Relaxed point defects in Be3Te2I2 (P-4m2)

Each is one defect in a periodic cell, named by the atoms that it adds and removes. Nearby atoms may have rearranged, and its site needn't be the most stable one. Unless it was free, the lattice is the bulk crystal's, which may come from another functional.

Li in place of one Be atom (Be23I16LiTe16, charge -1), relaxed in r2SCAN+rVV10:
56
Lattice="7.98 7.98 0 -7.98 7.98 0 0 0 11.3667" pbc="T T T"
I -2.011 5.966 0.018
I 5.959 5.972 0.008
I -2.021 9.988 0.012
I 2.012 10.012 0.007
I 5.968 9.99 0.013
I 2.015 13.928 0.006
Li 2.014 3.991 1.245
Be -2.066 3.986 1.448
Be -2.055 11.97 1.427
Be 2.043 11.97 1.409
Te -0.086 3.992 2.843
Te 0.01 11.968 2.794
I -7.967 7.986 2.885
I -3.965 7.995 2.901
I 0.018 7.97 2.879
I 4.012 7.966 2.907
Te -3.946 11.968 2.904
Te 3.96 11.973 2.883
Be -0.013 2.021 4.273
Be -3.988 6.019 4.289
Be -0.015 5.96 4.275
Be 4.016 5.968 4.293
Be 3.99 9.944 4.287
Be -3.962 9.989 4.293
Be 0.004 9.96 4.266
Be 0.006 13.974 4.269
Te 2.002 2.001 5.687
Te -5.983 5.985 5.692
Te -1.999 5.983 5.691
Te 1.999 5.981 5.686
Te -1.982 9.974 5.699
Te 1.994 9.97 5.689
Te 5.981 9.971 5.687
Te -1.983 13.968 5.695
Be -1.97 3.987 7.081
Be 1.982 3.991 7.087
Be -5.983 7.988 7.096
Be -1.982 7.972 7.08
Be 2.003 7.971 7.099
Be 6.003 7.987 7.081
Be -1.976 11.972 7.089
Be 1.977 11.967 7.085
Te -3.99 3.99 8.51
I -0.007 3.99 8.483
Te -3.962 7.959 8.547
I -0.011 7.99 8.47
I 7.969 7.97 8.477
Te -3.988 11.968 8.507
I 0.005 11.97 8.486
Te 4.026 8.002 8.55
Be -3.978 5.938 9.975
Be 3.972 5.97 9.95
Be -4.007 9.988 9.952
Be 3.999 10.023 9.975
I 2.005 6.146 11.221
I -5.974 9.813 11.222
